Relaxed point defects in KCuU2V2O12 (P21/c)

Each is one defect in a periodic cell, named by the atoms that it adds and removes. Nearby atoms may have rearranged, and its site needn't be the most stable one. Unless it was free, the lattice is the bulk crystal's, which may come from another functional.

N in place of one O atom (Cu4K4NO47U8V8, charge +1), loosely relaxed in r2SCAN:
72
Lattice="7.3348 -8.4018 0.04 -7.3348 -8.4018 -0.04 7.0898 0 -10.5871" pbc="T T T"
K 7.105 -8.455 -10.56
O 10.516 -9.705 -10.473
O 5.808 -5.42 -10.544
Cu 7.086 -4.187 -10.524
O 3.118 -9.648 -10.42
V 11.467 -5.459 -10.247
V 4.167 -5.436 -10.224
O 3.619 -12.1 -9.552
O 3.624 -3.718 -9.564
U 3.403 -8.194 -8.674
O 9.001 -7.903 -8.684
O 1.643 -7.8 -8.669
O 5.151 -8.607 -8.614
O 12.549 -8.587 -8.616
U 10.775 -8.243 -8.615
O 3.965 -14.361 -8.546
O 3.978 -5.966 -8.48
O 1.754 -12.875 -7.361
O 10.382 -10.154 -7.375
O 2.894 -10.097 -7.403
U 3.516 -12.501 -7.278
U 3.655 -3.972 -7.283
O 5.426 -3.608 -7.324
O 1.9 -4.394 -7.173
O 5.266 -12.082 -7.147
O 10.728 -7.938 -6.321
V 2.484 -9.841 -5.724
V 2.885 -1.262 -5.664
O 0.816 -9.965 -5.499
N 3.012 -8.019 -5.468
O 3.77 -13.931 -5.441
Cu -0.259 -8.539 -5.434
O 4.1 -5.374 -5.441
O 8.587 -9.748 -5.265
Cu 7.305 -8.524 -5.278
O 6.003 -7.331 -5.271
O -1.38 -7.157 -5.321
K -0.126 -4.307 -5.349
K 7.214 -4.254 -5.281
O 3.087 -11.404 -5.193
O 3.521 -2.834 -5.181
V 4.315 -15.533 -4.928
V 4.421 -6.951 -4.857
O 3.646 -8.93 -4.431
O -3.577 -8.836 -4.254
O 1.875 -4.61 -3.512
O 1.759 -13.19 -3.353
U 3.52 -12.779 -3.352
O 5.273 -12.345 -3.401
U 3.622 -4.225 -3.293
O -3.194 -6.614 -3.229
O 4.18 -6.602 -3.156
O 5.391 -3.896 -3.166
O 3.12 -10.82 -2.118
U -3.664 -8.503 -1.98
O 1.891 -8.182 -1.97
O -5.434 -8.14 -2.019
O 3.138 -2.378 -2.04
O -1.902 -8.876 -1.854
O 5.412 -8.938 -1.904
U 3.648 -8.566 -1.93
O 3.509 -13.062 -1.051
O 3.423 -4.644 -1.045
V 2.938 -11.34 -0.387
V -4.413 -11.294 -0.346
O 3.905 -7.094 -0.153
Cu -0.011 -12.599 -0.103
O 1.299 -11.403 -0.067
O -3.455 -7.073 -0.104
O -1.326 -13.785 -0.049
O 1.28 -2.963 0.008
K 0.015 -0.058 -0.024

N in place of one O atom (Cu4K4NO47U8V8, charge +3), loosely relaxed in r2SCAN:
72
Lattice="7.3348 -8.4018 0.04 -7.3348 -8.4018 -0.04 7.0898 0 -10.5871" pbc="T T T"
O 5.798 -5.399 -10.571
O 3.112 -9.643 -10.452
K 7.138 -8.483 -10.53
Cu 7.103 -4.195 -10.511
O 10.512 -9.726 -10.43
V 11.489 -5.465 -10.252
V 4.163 -5.43 -10.239
O 3.66 -12.093 -9.574
O 3.615 -3.729 -9.559
U 3.404 -8.191 -8.753
O 5.14 -8.628 -8.665
O 1.647 -7.781 -8.702
O 3.986 -14.353 -8.551
O 12.572 -8.583 -8.567
U 10.796 -8.245 -8.581
O 9.029 -7.904 -8.65
O 3.997 -5.98 -8.503
O 1.674 -12.899 -7.552
O 2.846 -10.082 -7.415
O 5.483 -3.589 -7.42
U 3.42 -12.533 -7.321
O 10.41 -10.164 -7.327
U 3.725 -3.972 -7.299
O 1.992 -4.426 -7.084
O 5.133 -12.082 -7.02
O 10.733 -7.942 -6.307
V 2.289 -9.904 -5.795
O 0.626 -9.736 -5.678
Cu -0.422 -8.302 -5.651
V 3.007 -1.285 -5.623
O 4.305 -5.384 -5.462
O 3.521 -13.932 -5.434
K -0.107 -12.562 -5.357
O -1.445 -6.856 -5.434
N 3.248 -8.226 -5.32
K -0.126 -4.225 -5.315
O 2.664 -11.488 -5.241
O 6.074 -7.521 -5.244
O 3.704 -2.838 -5.179
O 8.735 -9.804 -5.085
Cu 7.441 -8.604 -5.108
V 4.269 -15.44 -4.951
V 4.57 -6.909 -4.81
O 3.358 -9.102 -4.332
O -3.4 -8.82 -4.285
O 1.979 -4.617 -3.578
O 5.078 -12.248 -3.537
U 3.369 -12.771 -3.338
O -3.217 -6.567 -3.254
U 3.699 -4.199 -3.28
O 1.629 -13.237 -3.223
O 4.282 -6.661 -3.15
O 5.469 -3.904 -3.105
O 3.04 -10.805 -2.077
O -5.394 -8.17 -2.112
O 3.187 -2.387 -2.053
U -3.622 -8.5 -2.011
O 1.939 -8.135 -1.912
O 5.424 -9.016 -1.837
O -1.866 -8.845 -1.837
U 3.67 -8.595 -1.818
O 3.449 -4.663 -1.054
O 3.475 -13.045 -1.047
V 2.902 -11.352 -0.356
V -4.384 -11.299 -0.361
O -1.311 -13.823 -0.076
Cu -0.012 -12.62 -0.117
O -3.465 -7.056 -0.143
O 3.933 -7.11 -0.127
O 1.27 -11.397 -0.004
O 1.312 -2.989 -0.006
K 0.056 -0.063 -0.037

N in place of one O atom (Cu4K4NO47U8V8, atomic moments summing to 0.8 μB), loosely relaxed in r2SCAN:
72
Lattice="7.3348 -8.4018 0.04 -7.3348 -8.4018 -0.04 7.0898 0 -10.5871" pbc="T T T"
K 7.083 -8.375 -10.581
O 5.8 -5.423 -10.564
O 5.786 -13.816 -10.55
O 3.186 -9.713 -10.489
O 10.504 -9.701 -10.424
V 4.151 -5.469 -10.25
V 11.476 -5.459 -10.184
O 3.604 -12.124 -9.547
O 3.614 -3.723 -9.549
U 3.408 -8.252 -8.652
O 1.627 -7.915 -8.74
O 8.971 -7.901 -8.658
O 5.189 -8.589 -8.617
O 12.528 -8.578 -8.586
U 10.752 -8.231 -8.603
O 3.94 -14.362 -8.494
O 3.946 -5.959 -8.514
O 3.032 -10.169 -7.404
O 10.366 -10.163 -7.351
O 1.773 -12.783 -7.252
U 3.566 -4.058 -7.261
U 3.549 -12.428 -7.249
O 5.333 -12.101 -7.191
O 1.79 -4.407 -7.248
O 5.34 -3.701 -7.198
N 3.337 -7.902 -6.356
O 10.699 -7.93 -6.304
V 2.831 -9.64 -5.662
V 2.834 -1.275 -5.665
O 3.788 -13.918 -5.425
O 3.831 -5.473 -5.401
K 7.216 -12.543 -5.27
O 1.177 -9.593 -5.329
O 8.509 -9.645 -5.297
Cu -0.095 -8.372 -5.259
Cu 7.22 -8.428 -5.275
O 5.906 -7.261 -5.317
K 7.2 -4.216 -5.273
O 3.352 -11.299 -5.177
O -1.399 -7.162 -5.246
O 3.345 -2.876 -5.163
V 4.278 -15.523 -4.91
V 4.251 -7.149 -4.944
O -3.588 -8.874 -4.277
O 3.764 -8.902 -4.211
O 1.77 -13.068 -3.424
O 1.769 -4.688 -3.427
U 3.547 -12.727 -3.336
O 5.328 -12.404 -3.31
U 3.55 -4.373 -3.321
O 5.331 -4.031 -3.284
O -3.286 -6.634 -3.229
O 4.003 -6.636 -3.174
O 3.154 -10.828 -2.079
O 3.145 -2.436 -2.087
U -3.671 -8.567 -1.978
O -5.448 -8.227 -2.007
O 1.873 -8.222 -1.973
O -1.888 -8.891 -1.912
O 5.44 -8.86 -1.852
U 3.659 -8.538 -1.939
O 3.479 -13.068 -1.046
O 3.455 -4.674 -1.032
V -4.408 -11.335 -0.396
V 2.938 -11.325 -0.347
O -3.434 -7.088 -0.164
O 3.88 -7.081 -0.097
Cu -0.007 -12.603 -0.001
O 1.29 -11.391 -0.038
Cu -0.006 -4.196 -0.005
O 1.279 -2.969 -0.039
K -0.005 -0.026 -0.003

N in place of one O atom (Cu4K4NO47U8V8, charge +2, atomic moments summing to 0.8 μB), loosely relaxed in r2SCAN:
72
Lattice="7.3348 -8.4018 0.04 -7.3348 -8.4018 -0.04 7.0898 0 -10.5871" pbc="T T T"
K 7.11 -8.452 -10.469
O 5.798 -5.419 -10.517
Cu 7.098 -4.21 -10.505
O 10.55 -9.717 -10.444
O 3.097 -9.64 -10.445
V 11.499 -5.447 -10.255
V 4.159 -5.433 -10.213
O 3.637 -12.092 -9.565
O 3.614 -3.726 -9.548
U 3.358 -8.194 -8.736
O 1.601 -7.79 -8.726
O 5.097 -8.624 -8.623
O 12.604 -8.589 -8.599
U 10.832 -8.237 -8.588
O 9.063 -7.886 -8.649
O 4.027 -14.347 -8.548
O 3.961 -5.981 -8.476
O 1.727 -12.942 -7.471
O 2.8 -10.107 -7.436
O 5.472 -3.601 -7.386
U 3.473 -12.529 -7.309
O 10.431 -10.145 -7.342
U 3.703 -3.956 -7.286
O 5.187 -12.043 -7.072
O 1.96 -4.39 -7.097
O 10.803 -7.926 -6.309
V 2.261 -9.931 -5.798
O 0.591 -9.92 -5.663
Cu -0.386 -8.432 -5.606
V 3.006 -1.255 -5.632
N 3.086 -8.142 -5.451
O 4.262 -5.38 -5.454
O 3.675 -13.916 -5.429
O -1.35 -6.944 -5.375
K -0.134 -4.299 -5.335
K 7.23 -4.266 -5.306
O 2.8 -11.463 -5.224
O 5.97 -7.536 -5.238
O 3.656 -2.833 -5.174
O 8.732 -9.722 -5.14
Cu 7.38 -8.583 -5.141
V 4.352 -15.463 -4.931
V 4.469 -6.932 -4.83
O 3.25 -8.987 -4.395
O -3.402 -8.817 -4.267
O 1.945 -4.588 -3.564
O 5.167 -12.259 -3.477
O 1.704 -13.24 -3.271
U 3.445 -12.775 -3.334
U 3.678 -4.192 -3.286
O -3.161 -6.572 -3.234
O 4.188 -6.643 -3.163
O 5.452 -3.912 -3.126
O 3.066 -10.8 -2.098
O -5.388 -8.149 -2.1
O 3.184 -2.373 -2.052
U -3.62 -8.49 -1.999
O 5.396 -8.973 -1.92
O -1.864 -8.849 -1.808
U 3.638 -8.574 -1.839
O 1.896 -8.139 -1.848
O 3.442 -4.653 -1.059
O 3.507 -13.041 -1.046
V -4.399 -11.301 -0.363
V 2.928 -11.342 -0.367
O -1.31 -13.765 -0.091
Cu 0 -12.576 -0.119
O -3.471 -7.061 -0.123
O 3.953 -7.1 -0.133
K 0.046 -0.152 -0.08
O 1.297 -11.371 -0.019
O 1.296 -2.995 -0.026
